Relaxed structures from a DFT study of the CsCl-type RuAl(110) / about 10 Å of melt-quenched TiN / CsCl-type RuAl(110) junction

They can include metastable forms and reference structures, such as a clean host or a free molecule. Learned potentials proposed many of the starting structures, and made any amorphous part.

The stack (60 Al, 34 N, 60 Ru and 34 Ti atoms), relaxed in r2SCAN under constraints:
188
Lattice="8.9491 0 0 2.983 8.4373 0 0 0 43" pbc="T T F"
Al 1.492 0 6.5
Al 4.475 0 6.5
Al 7.458 0 6.5
Ru 2.983 2.109 6.5
Ru 5.966 2.109 6.5
Ru 8.949 2.109 6.5
Al 1.492 4.219 6.5
Al 4.475 4.219 6.5
Al 7.458 4.219 6.5
Ru 2.983 6.328 6.5
Ru 5.966 6.328 6.5
Ru 8.949 6.328 6.5
Ru 0 0 8.609
Ru 2.983 0 8.609
Ru 5.966 0 8.609
Al 1.492 2.109 8.609
Al 4.475 2.109 8.609
Al 7.458 2.109 8.609
Ru 2.983 4.219 8.609
Ru 5.966 4.219 8.609
Ru 8.949 4.219 8.609
Al 4.475 6.328 8.609
Al 7.458 6.328 8.609
Al 10.441 6.328 8.609
Al 7.486 0.002 10.694
Ru 2.979 2.112 10.723
Ru 5.962 2.104 10.707
Ru 8.965 2.105 10.713
Al 4.472 4.218 10.701
Al 7.467 4.22 10.708
Al 10.437 4.218 10.714
Ru 2.978 6.321 10.716
Ru 5.954 6.331 10.711
Ru 8.96 6.327 10.701
Al 4.464 8.435 10.705
Al 7.441 8.436 10.698
Ru 2.946 0.023 12.824
Al 7.481 2.113 12.776
Ru 2.989 4.211 12.836
Ru 5.963 4.21 12.803
Al 4.443 6.327 12.833
Al 7.473 6.323 12.766
Al 10.431 6.298 12.843
Ru 8.973 8.424 12.755
Al 1.501 2.112 12.883
Al 4.463 2.108 12.851
Ru 8.964 4.198 12.855
Ru 2.993 8.419 12.863
Al 4.478 0.008 14.709
Al 4.515 4.27 14.817
Al 10.385 8.316 14.81
Ru 6.088 2.16 14.943
Al 1.549 4.204 14.866
Al 7.452 4.284 14.861
Ru 5.98 6.368 14.925
Al 1.529 0.094 14.984
Ru 8.916 2.155 15.064
Ru 8.842 6.327 15.082
Ru 2.939 6.321 15.155
Ru 3.159 2.166 15.337
N 7.42 1.249 16.26
Ti 4.567 6.451 16.918
Ti 5.649 0.433 17.141
Ti 10.089 6.042 17.1
N 4.156 2.149 17.189
Ti 9.432 3.124 17.248
Ti 6.052 3.061 17.32
Ti 8.655 0.117 17.353
Ti 7.106 5.848 17.563
Ti 2.78 0.914 17.747
Ti 3.344 3.901 17.747
N 5.207 4.788 17.829
N 7.076 7.85 17.84
N 7.751 3.716 18.121
N 10.026 7.651 18.23
N 0.661 1.546 18.488
N 10.39 4.571 18.474
N 3.913 7.087 18.694
N 6.098 1.563 18.848
Ti 7.896 2.152 19.425
Ti 8.298 7.702 19.477
Ti 8.612 4.878 19.567
N 3.618 3.686 19.682
N 6.978 6.01 19.712
Ti 4.935 5.476 19.765
Ti 11.074 6.727 19.778
N 2.93 1.217 19.865
Ti 1.781 2.921 19.904
Ti 1.345 0.04 19.98
Ti 4.773 2.092 20.106
N 8.567 0 20.9
N 8.553 3.35 20.873
N 9.308 6.376 20.887
N 5.571 3.64 21.128
N 3.154 5.653 21.064
N 4.999 0.277 21.328
N 5.357 7.38 21.333
Ti 7.295 6.765 21.753
Ti 3.726 3.963 21.9
Ti 3.027 0.907 22.008
Ti 9.081 1.691 22.008
N 1.865 3.051 21.985
Ti 9.967 8.07 21.993
Ti 9.531 4.712 22.16
Ti 6.929 3.408 22.395
Ti 3.759 6.856 22.366
N 7.259 1.413 22.991
N 7.789 5.266 23.095
N 3.888 2.231 23.229
N 1.265 0.781 23.434
N 4.286 5.196 23.431
N 10.975 7.158 23.525
N 6.961 7.702 23.723
Ti 5.39 0.88 23.793
Ti 1.849 2.763 24.021
N 6.327 3.539 24.296
N 10.049 4.718 24.405
Ti 9.001 6.585 24.41
Ti 8.323 0.541 24.508
Ti 6.15 5.744 24.475
Ti 4.48 3.463 24.625
Ti 2.54 0.115 24.782
Ti 8.218 3.877 24.849
Ti 2.832 5.771 24.752
N 6.137 0.092 25.428
N 4.818 6.911 25.465
N 2.884 2.052 25.628
N 8.939 2.225 25.642
Ru 4.465 1.16 26.634
Ru 4.509 5.326 26.797
Ru 7.503 5.347 26.779
Ru 10.389 5.403 26.78
Ru 1.396 1.193 26.874
Ru 7.45 1.156 26.856
Al 8.921 7.435 27.034
Al 6.003 3.3 27.057
Al 2.944 3.371 27.072
Al 2.975 7.45 27.08
Al 5.985 7.396 27.124
Al 8.958 3.315 27.273
Ru 4.457 3.277 29.039
Al 2.978 5.408 29.042
Ru 10.41 7.492 29.045
Al 2.989 1.176 29.073
Al 5.945 1.165 29.068
Al 8.913 1.167 29.126
Ru 1.516 3.292 29.135
Ru 7.429 3.273 29.124
Al 5.954 5.385 29.063
Al 8.939 5.399 29.087
Ru 4.464 7.527 29.062
Ru 7.456 7.514 29.07
Ru 1.487 1.181 31.198
Ru 4.464 1.162 31.186
Ru 7.434 1.163 31.2
Al 3.005 3.28 31.213
Al 5.936 3.286 31.207
Al 8.926 3.28 31.216
Ru 4.458 5.4 31.169
Ru 7.445 5.397 31.184
Ru 10.434 5.383 31.187
Al 2.962 7.5 31.185
Al 5.95 7.496 31.195
Al 8.949 7.491 31.191
Al 2.972 1.169 33.293
Al 5.955 1.169 33.293
Al 8.938 1.169 33.293
Ru 1.48 3.278 33.293
Ru 4.463 3.278 33.293
Ru 7.447 3.278 33.293
Al 2.972 5.387 33.293
Al 5.955 5.387 33.293
Al 8.938 5.387 33.293
Ru 4.463 7.496 33.293
Ru 7.447 7.496 33.293
Ru 10.43 7.496 33.293
Ru 1.48 1.169 35.402
Ru 4.463 1.169 35.402
Ru 7.447 1.169 35.402
Al 2.972 3.278 35.402
Al 5.955 3.278 35.402
Al 8.938 3.278 35.402
Ru 4.463 5.387 35.402
Ru 7.447 5.387 35.402
Ru 10.43 5.387 35.402
Al 2.972 7.496 35.402
Al 5.955 7.496 35.402
Al 8.938 7.496 35.402

The stack (60 Al, 34 N, 60 Ru and 34 Ti atoms), relaxed in r2SCAN under constraints:
188
Lattice="8.9491 0 0 2.983 8.4373 0 0 0 43" pbc="T T F"
Al 1.492 0 6.5
Al 4.475 0 6.5
Al 7.458 0 6.5
Ru 2.983 2.109 6.5
Ru 5.966 2.109 6.5
Ru 8.949 2.109 6.5
Al 1.492 4.219 6.5
Al 4.475 4.219 6.5
Al 7.458 4.219 6.5
Ru 2.983 6.328 6.5
Ru 5.966 6.328 6.5
Ru 8.949 6.328 6.5
Ru 0 0 8.609
Ru 2.983 0 8.609
Ru 5.966 0 8.609
Al 1.492 2.109 8.609
Al 4.475 2.109 8.609
Al 7.458 2.109 8.609
Ru 2.983 4.219 8.609
Ru 5.966 4.219 8.609
Ru 8.949 4.219 8.609
Al 4.475 6.328 8.609
Al 7.458 6.328 8.609
Al 10.441 6.328 8.609
Al 4.469 0.006 10.687
Al 7.448 0.001 10.663
Ru 2.971 2.113 10.723
Ru 5.966 2.13 10.711
Ru 8.953 2.096 10.718
Al 4.465 4.218 10.72
Al 7.474 4.217 10.712
Al 10.433 4.219 10.722
Ru 2.985 6.325 10.714
Ru 5.965 6.321 10.72
Ru 8.952 6.329 10.71
Al 4.48 8.433 10.686
Ru 5.99 0.011 12.763
Al 4.486 2.131 12.812
Al 7.457 2.127 12.81
Ru 2.973 4.214 12.842
Ru 5.996 4.268 12.847
Al 7.483 6.337 12.827
Al 10.448 6.292 12.833
Ru 5.952 8.435 12.795
Ru 11.89 8.399 12.778
Al 1.46 2.114 12.861
Ru 8.936 4.218 12.866
Al 4.473 6.332 12.851
Al 1.402 0.047 14.681
Al 4.544 0.044 14.693
Al 4.523 4.317 14.749
Al 10.395 8.41 14.79
Al 10.395 4.133 14.909
Al 7.487 4.168 14.95
Ru 3.014 2.136 15.008
Ru 5.936 2.118 15.014
Ru 9.035 6.3 14.994
Ru 8.86 2.072 15.061
Ru 6.093 6.43 15.125
Ru 3.028 6.186 15.213
N 4.702 3.221 16.302
N 6.462 8.351 16.33
N 0.416 0.584 16.403
N 9.562 7.593 16.457
N 7.105 5.102 16.626
Ti 4.688 7.665 17.139
Ti 4.45 1.488 17.19
N 3.586 5.949 17.177
Ti 3.142 3.97 17.323
Ti 7.676 6.941 17.291
Ti 7.416 0.504 17.538
Ti 1.1 1.966 17.639
Ti 10.421 6.118 17.552
Ti 5.475 5.042 17.782
Ti 8.19 4.124 18.026
N 10.221 4.075 18.013
N 3.083 2.235 18.418
N 5.961 6.773 18.542
N 5.649 0.917 18.575
N 8.322 2.102 18.667
N 8.673 6.105 18.836
N 1.401 0.216 18.867
N 10.991 7.548 18.85
N 6.554 4.124 19.198
N 3.863 4.61 19.29
Ti 3.835 6.706 19.484
Ti 2.979 0.795 19.736
Ti 6.596 2.136 19.668
Ti 2.185 3.71 19.803
Ti 7.067 6.216 20.062
Ti 9.129 0.949 20.239
Ti 9.982 6.709 20.336
Ti 5.158 4.262 20.754
N 1.912 1.941 21.015
N 10.083 4.832 21.13
N 7.397 1.112 21.212
N 3.345 7.429 21.321
N 6.7 8.018 21.275
N 5.22 2.462 21.455
N 6.819 5.02 21.679
Ti 5.572 0.418 21.987
Ti 5.172 6.745 22.193
Ti 7.226 2.895 22.35
N 4.197 4.967 22.335
Ti 10.057 3.207 22.467
Ti 8.472 5.586 22.484
Ti 2.441 5.765 22.463
N 9.722 7.235 22.493
Ti 2.959 0.991 22.621
Ti 8.302 0.113 22.856
Ti 4.486 3.26 23.378
N 8.693 2.119 23.642
N 9.975 4.842 23.735
N 4.848 8.193 23.74
N 4.776 0.842 23.781
N 2.597 2.562 23.837
N 6.382 3.326 24.07
N 7.684 6.084 24.353
Ti 9.713 6.692 24.664
Ti 1.203 1.412 24.804
Ti 6.489 1.414 24.751
Ti 8.448 3.907 24.841
Ti 6.788 7.841 24.908
N 10.826 8.287 24.858
Ti 2.35 4.166 25.026
N 4.148 4.86 24.952
Ti 3.762 6.99 25.026
Ti 6.074 4.969 25.06
Ru 10.26 8.286 26.855
Ru 4.183 4.239 27.03
Ru 10.031 4.095 27.083
Ru 4.271 8.384 27.077
Ru 7.257 8.413 27.12
Ru 7.123 4.128 27.153
Al 8.624 2.004 27.266
Al 2.724 2.085 27.26
Al 5.68 2.059 27.339
Al 8.616 6.247 27.282
Al 2.599 6.178 27.384
Al 5.697 6.341 27.372
Al 11.631 8.349 29.247
Ru 1.189 2.033 29.308
Ru 7.171 2.004 29.335
Ru 4.171 2.067 29.325
Al 2.672 4.141 29.284
Al 5.646 4.148 29.316
Al 8.64 4.133 29.336
Ru 4.167 6.253 29.35
Ru 7.175 6.257 29.341
Ru 10.116 6.252 29.342
Al 5.687 8.376 29.321
Al 8.682 8.367 29.312
Al 2.677 2.034 31.434
Al 5.662 2.041 31.441
Al 8.657 2.042 31.441
Ru 7.15 4.145 31.426
Ru 10.147 4.147 31.429
Ru 4.168 4.151 31.436
Al 2.678 6.259 31.445
Al 5.669 6.263 31.441
Ru 4.165 8.365 31.412
Ru 7.165 8.373 31.422
Ru 10.15 8.367 31.427
Al 8.645 6.256 31.457
Ru 1.191 2.038 33.531
Ru 4.174 2.038 33.531
Ru 7.157 2.038 33.531
Al 2.683 4.147 33.531
Al 5.666 4.147 33.531
Al 8.649 4.147 33.531
Ru 4.174 6.256 33.531
Ru 7.157 6.256 33.531
Ru 10.14 6.256 33.531
Al 5.666 8.366 33.531
Al 8.649 8.366 33.531
Al 11.632 8.366 33.531
Al 2.683 2.038 35.641
Al 5.666 2.038 35.641
Al 8.649 2.038 35.641
Ru 4.174 4.147 35.641
Ru 7.157 4.147 35.641
Ru 10.14 4.147 35.641
Al 2.683 6.256 35.641
Al 5.666 6.256 35.641
Al 8.649 6.256 35.641
Ru 4.174 8.366 35.641
Ru 7.157 8.366 35.641
Ru 10.14 8.366 35.641

The stack (60 Al, 34 N, 60 Ru and 34 Ti atoms), relaxed in r2SCAN under constraints:
188
Lattice="8.9491 0 0 2.983 8.4373 0 0 0 43" pbc="T T F"
Al 1.492 0 6.5
Al 4.475 0 6.5
Al 7.458 0 6.5
Ru 2.983 2.109 6.5
Ru 5.966 2.109 6.5
Ru 8.949 2.109 6.5
Al 1.492 4.219 6.5
Al 4.475 4.219 6.5
Al 7.458 4.219 6.5
Ru 2.983 6.328 6.5
Ru 5.966 6.328 6.5
Ru 8.949 6.328 6.5
Ru 0 0 8.609
Ru 2.983 0 8.609
Ru 5.966 0 8.609
Al 1.492 2.109 8.609
Al 4.475 2.109 8.609
Al 7.458 2.109 8.609
Ru 2.983 4.219 8.609
Ru 5.966 4.219 8.609
Ru 8.949 4.219 8.609
Al 4.475 6.328 8.609
Al 7.458 6.328 8.609
Al 10.441 6.328 8.609
Al 1.495 0.001 10.697
Al 4.458 0.003 10.698
Ru 2.97 2.11 10.719
Ru 5.963 2.107 10.704
Ru 8.958 2.118 10.72
Al 1.5 4.228 10.694
Al 4.461 4.218 10.692
Al 7.463 4.221 10.687
Ru 2.996 6.331 10.716
Ru 5.965 6.33 10.727
Ru 8.944 6.335 10.725
Al 10.457 8.435 10.695
Ru 0.032 0.017 12.812
Al 4.432 2.103 12.805
Al 7.454 2.104 12.809
Ru 2.977 4.226 12.82
Ru 5.965 4.227 12.774
Ru 8.96 4.216 12.796
Al 10.478 6.334 12.817
Ru 5.951 8.431 12.838
Ru 8.946 8.433 12.786
Al 1.502 2.11 12.898
Al 4.475 6.336 12.881
Al 7.462 6.322 12.86
Al 7.422 4.221 14.724
Al 10.485 8.347 14.736
Al 7.458 8.375 14.723
Al 1.506 4.163 14.833
Al 4.464 4.279 14.78
Ru 5.873 2.148 14.919
Al 4.489 8.425 14.884
Ru 8.866 2.095 15.097
Ru 9.017 6.249 15.082
Ru 2.988 6.324 15.143
Ru 3.018 2.148 15.222
Ru 6.009 6.283 15.22
N 4.863 0.745 16.427
N 7.463 3.165 16.464
Ti 6.802 1.271 16.958
Ti 8.533 4.78 17.121
N 2.938 5.981 17.139
Ti 7.828 7.295 17.09
N 6.561 5.765 17.21
Ti 1.427 1.827 17.274
N 3.395 2.918 17.272
Ti 5.65 3.973 17.462
Ti 4.788 6.721 17.543
Ti 10.699 7.292 17.881
N 8.438 0.892 17.97
Ti 4.181 1.399 18.153
N 9.8 3.473 18.225
Ti 2.699 4.415 18.242
N 2.338 0.202 18.276
N 9.04 6.324 18.32
N 6.006 2.268 18.525
Ti 7.965 2.84 18.796
N 4.632 4.986 18.985
Ti 0.58 0.417 19.586
Ti 6.609 0.801 19.892
N 10.838 7.544 19.955
N 4.735 0.432 20.107
Ti 9.483 6.115 20.199
Ti 5.976 8.053 20.163
N 2.077 4.807 20.341
Ti 3.591 6.054 20.318
Ti 6.091 4.684 20.423
N 8.373 1.696 20.457
Ti 9.911 3.214 20.471
N 8.063 4.241 20.465
N 2.236 1.712 20.563
N 6.907 6.47 21.105
N 4.189 7.811 21.203
N 5.751 2.858 21.324
Ti 4.049 1.847 21.374
N 4.52 5.25 21.864
Ti 7.601 2.541 22.017
Ti 11.282 7.99 22.149
Ti 8.097 7.744 22.176
N 9.71 6.38 22.335
Ti 8.023 5.092 22.442
N 9.564 3.472 22.529
Ti 2.136 4.839 22.495
Ti 5.26 6.935 22.612
N 3.449 0.398 22.69
Ti 1.843 1.794 22.798
N 3.298 3.081 22.89
Ti 5.121 3.847 23.047
N 8.341 1.217 23.307
N 7.16 6.525 23.707
N 3.452 7.258 23.687
N 7.111 3.624 23.797
N 9.015 8.234 24.128
Ti 4.179 0.057 24.623
Ti 9.156 3.41 24.558
Ti 9.308 6.338 24.55
Ti 6.622 1.572 24.66
N 1.795 4.832 24.72
N 1.716 1.799 24.803
Ti 0.275 0.475 24.856
N 4.753 1.938 24.885
N 4.765 4.677 24.917
Ti 3.214 3.125 24.953
Ti 6.675 5.196 24.986
Ti 3.401 5.978 25.064
Ru 1.887 1.481 26.844
Ru 7.916 1.367 26.892
Ru 4.858 1.497 26.931
Ru 10.801 5.537 26.941
Ru 4.915 5.515 27.038
Ru 7.949 5.613 26.984
Al 9.35 7.786 27.15
Al 6.37 7.709 27.236
Al 6.463 3.458 27.326
Al 3.406 7.662 27.3
Al 9.307 3.468 27.394
Al 3.379 3.499 27.536
Al 9.362 1.342 29.225
Al 3.396 1.364 29.228
Al 6.38 1.358 29.2
Al 6.404 5.617 29.249
Ru 4.902 7.701 29.247
Ru 7.877 7.728 29.236
Ru 10.828 7.685 29.23
Al 3.39 5.606 29.261
Al 9.357 5.611 29.27
Ru 1.868 3.475 29.371
Ru 4.927 3.484 29.36
Ru 7.868 3.476 29.355
Ru 1.906 1.364 31.371
Ru 4.891 1.374 31.376
Ru 7.867 1.364 31.362
Al 3.401 3.484 31.426
Al 6.384 3.487 31.445
Al 9.354 3.481 31.448
Ru 4.889 5.602 31.38
Ru 7.87 5.606 31.379
Ru 10.855 5.594 31.386
Al 3.389 7.703 31.372
Al 6.384 7.707 31.38
Al 9.362 7.705 31.381
Al 3.396 1.375 33.489
Al 6.379 1.375 33.489
Al 9.362 1.375 33.489
Ru 1.905 3.485 33.489
Ru 4.888 3.485 33.489
Ru 7.871 3.485 33.489
Al 3.396 5.594 33.489
Al 6.379 5.594 33.489
Al 9.362 5.594 33.489
Ru 4.888 7.703 33.489
Ru 7.871 7.703 33.489
Ru 10.854 7.703 33.489
Ru 1.905 1.375 35.598
Ru 4.888 1.375 35.598
Ru 7.871 1.375 35.598
Al 3.396 3.485 35.598
Al 6.379 3.485 35.598
Al 9.362 3.485 35.598
Ru 4.888 5.594 35.598
Ru 7.871 5.594 35.598
Ru 10.854 5.594 35.598
Al 3.396 7.703 35.598
Al 6.379 7.703 35.598
Al 9.362 7.703 35.598

One of the parted halves (30 Al, 34 N, 30 Ru and 34 Ti atoms), relaxed in r2SCAN with the first 24 atoms held:
128
Lattice="8.9491 0 0 2.983 8.4373 0 0 0 43" pbc="T T F"
Al 1.492 0 6.5
Al 4.475 0 6.5
Al 7.458 0 6.5
Ru 2.983 2.109 6.5
Ru 5.966 2.109 6.5
Ru 8.949 2.109 6.5
Al 1.492 4.219 6.5
Al 4.475 4.219 6.5
Al 7.458 4.219 6.5
Ru 2.983 6.328 6.5
Ru 5.966 6.328 6.5
Ru 8.949 6.328 6.5
Ru 0 0 8.609
Ru 2.983 0 8.609
Ru 5.966 0 8.609
Al 1.492 2.109 8.609
Al 4.475 2.109 8.609
Al 7.458 2.109 8.609
Ru 2.983 4.219 8.609
Ru 5.966 4.219 8.609
Ru 8.949 4.219 8.609
Al 4.475 6.328 8.609
Al 7.458 6.328 8.609
Al 10.441 6.328 8.609
Al 4.467 0 10.696
Al 7.475 0.002 10.69
Ru 2.976 2.113 10.721
Ru 5.962 2.106 10.708
Ru 8.964 2.105 10.712
Al 4.471 4.22 10.698
Al 7.47 4.22 10.707
Al 10.434 4.218 10.709
Ru 2.976 6.32 10.719
Ru 5.959 6.334 10.714
Ru 8.958 6.325 10.706
Al 4.461 8.434 10.701
Ru 2.952 0.02 12.804
Al 4.448 2.102 12.843
Al 7.492 2.116 12.779
Ru 2.978 4.207 12.828
Ru 5.964 4.209 12.791
Al 4.453 6.326 12.828
Al 7.476 6.322 12.793
Al 10.425 6.3 12.848
Ru 8.975 8.422 12.772
Ru 11.925 8.42 12.845
Al 1.487 2.108 12.887
Ru 8.969 4.202 12.86
Al 7.455 8.42 14.714
Al 4.493 4.254 14.793
Al 7.453 4.301 14.839
Al 10.408 8.339 14.846
Al 1.502 0.092 14.898
Ru 6.057 2.177 14.897
Al 1.563 4.197 14.884
Ru 5.969 6.374 14.968
Ru 8.897 2.166 15.125
Ru 2.961 6.335 15.099
Ru 8.883 6.326 15.142
Ru 3.133 2.111 15.374
N 7.368 1.317 16.274
Ti 4.523 6.406 16.922
Ti 5.717 0.445 17.131
Ti 10.274 6.112 17.119
N 4.159 2.107 17.175
Ti 6.062 3.02 17.227
Ti 9.396 3.312 17.302
Ti 8.733 0.34 17.511
Ti 7.227 5.907 17.453
Ti 3.376 3.833 17.83
N 5.198 4.796 17.782
N 7.265 7.826 17.929
Ti 2.889 0.769 17.978
N 7.7 3.912 18.146
N 4.363 7.785 18.23
N 10.276 7.647 18.337
N 9.404 1.832 18.579
N 10.475 4.631 18.566
N 6.067 1.474 18.87
Ti 7.662 2.477 19.494
Ti 8.491 7.752 19.512
Ti 8.754 4.979 19.612
Ti 5.38 4.983 19.737
N 3.695 3.585 19.796
N 7.027 6.143 19.848
Ti 11.162 6.44 19.837
Ti 1.752 2.842 19.929
N 2.915 1.119 19.954
Ti 4.605 8.026 20.236
Ti 4.861 1.999 20.354
N 6.211 3.469 20.619
N 3.963 6.011 20.705
N 8.804 3.394 20.867
N 9.479 6.345 20.923
N 11.767 8.325 21.036
N 5.155 0.197 21.382
Ti 3.52 4.177 21.719
Ti 7.373 6.793 21.765
N 5.633 7.606 21.889
Ti 10.076 7.977 21.998
Ti 9.138 1.699 22.07
Ti 2.977 1.153 22.191
N 1.945 2.989 22.218
Ti 9.516 4.628 22.294
Ti 6.758 3.316 22.438
N 4.645 2.547 22.465
Ti 3.821 7.118 22.576
N 7.563 5.133 22.917
N 7.25 1.385 22.999
N 4.186 5.174 23.294
N 1.238 0.73 23.481
N 10.984 7.137 23.592
Ti 5.307 0.817 23.741
Ti 5.972 5.751 24.129
N 7.143 7.493 24.146
Ti 1.637 2.752 24.342
Ti 4.425 3.36 24.266
N 9.912 4.804 24.527
Ti 9.029 6.788 24.464
Ti 8.119 0.652 24.579
Ti 2.872 5.709 24.635
N 6.202 3.839 24.72
N 3.431 1.775 24.769
Ti 5.566 8.43 24.79
Ti 8.17 3.876 24.861
N 4.489 6.863 25.126
N 6.44 0.072 25.237
N 8.967 2.266 25.387

One of the parted halves (30 Al and 30 Ru atoms), relaxed in r2SCAN with the first 24 atoms held:
60
Lattice="8.9491 0 0 2.983 8.4373 0 0 0 43" pbc="T T F"
Al 2.972 1.169 33.293
Al 5.955 1.169 33.293
Al 8.938 1.169 33.293
Ru 1.48 3.278 33.293
Ru 4.463 3.278 33.293
Ru 7.447 3.278 33.293
Al 2.972 5.387 33.293
Al 5.955 5.387 33.293
Al 8.938 5.387 33.293
Ru 4.463 7.496 33.293
Ru 7.447 7.496 33.293
Ru 10.43 7.496 33.293
Ru 1.48 1.169 35.402
Ru 4.463 1.169 35.402
Ru 7.447 1.169 35.402
Al 2.972 3.278 35.402
Al 5.955 3.278 35.402
Al 8.938 3.278 35.402
Ru 4.463 5.387 35.402
Ru 7.447 5.387 35.402
Ru 10.43 5.387 35.402
Al 2.972 7.496 35.402
Al 5.955 7.496 35.402
Al 8.938 7.496 35.402
Ru 1.479 1.173 26.991
Ru 4.461 1.174 26.989
Ru 7.446 1.172 26.99
Al 2.969 3.283 27.015
Al 5.955 3.282 27.015
Al 8.937 3.283 27.017
Ru 4.463 5.39 26.991
Ru 7.445 5.392 26.99
Ru 10.428 5.393 26.99
Al 2.972 7.501 27.016
Al 5.953 7.502 27.017
Al 8.936 7.502 27.015
Al 2.972 1.174 29.08
Al 5.953 1.174 29.079
Al 8.937 1.174 29.081
Ru 1.48 3.283 29.106
Ru 4.462 3.284 29.105
Ru 7.445 3.284 29.106
Al 2.971 5.393 29.081
Al 5.954 5.393 29.081
Al 8.937 5.393 29.081
Ru 4.463 7.502 29.106
Ru 7.446 7.502 29.105
Ru 10.428 7.502 29.106
Ru 1.48 1.173 31.19
Ru 4.464 1.173 31.19
Ru 7.445 1.173 31.19
Al 2.972 3.282 31.199
Al 5.954 3.282 31.199
Al 8.937 3.282 31.2
Ru 4.463 5.392 31.19
Ru 7.446 5.391 31.19
Ru 10.429 5.391 31.19
Al 2.971 7.501 31.2
Al 5.955 7.501 31.2
Al 8.937 7.501 31.2

One of the parted halves (30 Al and 30 Ru atoms, net moment 5.9 μB), relaxed in r2SCAN with the first 24 atoms held:
60
Lattice="8.9491 0 0 2.983 8.4373 0 0 0 43" pbc="T T F"
Al 2.972 1.169 33.293
Al 5.955 1.169 33.293
Al 8.938 1.169 33.293
Ru 1.48 3.278 33.293
Ru 4.463 3.278 33.293
Ru 7.447 3.278 33.293
Al 2.972 5.387 33.293
Al 5.955 5.387 33.293
Al 8.938 5.387 33.293
Ru 4.463 7.496 33.293
Ru 7.447 7.496 33.293
Ru 10.43 7.496 33.293
Ru 1.48 1.169 35.402
Ru 4.463 1.169 35.402
Ru 7.447 1.169 35.402
Al 2.972 3.278 35.402
Al 5.955 3.278 35.402
Al 8.938 3.278 35.402
Ru 4.463 5.387 35.402
Ru 7.447 5.387 35.402
Ru 10.43 5.387 35.402
Al 2.972 7.496 35.402
Al 5.955 7.496 35.402
Al 8.938 7.496 35.402
Ru 1.48 1.174 26.988
Ru 4.463 1.173 26.988
Ru 7.448 1.173 26.988
Al 2.972 3.283 27.013
Al 5.955 3.281 27.013
Al 8.938 3.284 27.012
Ru 4.464 5.391 26.988
Ru 7.446 5.392 26.989
Ru 10.43 5.392 26.988
Al 2.972 7.501 27.012
Al 5.954 7.501 27.014
Al 8.938 7.502 27.013
Al 2.972 1.173 29.086
Al 5.955 1.173 29.085
Al 8.938 1.173 29.086
Ru 1.48 3.282 29.1
Ru 4.464 3.282 29.101
Ru 7.447 3.282 29.1
Al 2.972 5.391 29.086
Al 5.955 5.391 29.086
Al 8.938 5.392 29.085
Ru 4.463 7.5 29.101
Ru 7.447 7.501 29.101
Ru 10.43 7.501 29.101
Ru 1.48 1.17 31.191
Ru 4.464 1.171 31.191
Ru 7.446 1.171 31.191
Al 2.972 3.28 31.197
Al 5.955 3.28 31.197
Al 8.938 3.28 31.197
Ru 4.463 5.389 31.191
Ru 7.446 5.389 31.191
Ru 10.43 5.389 31.191
Al 2.972 7.498 31.198
Al 5.955 7.498 31.197
Al 8.938 7.498 31.197
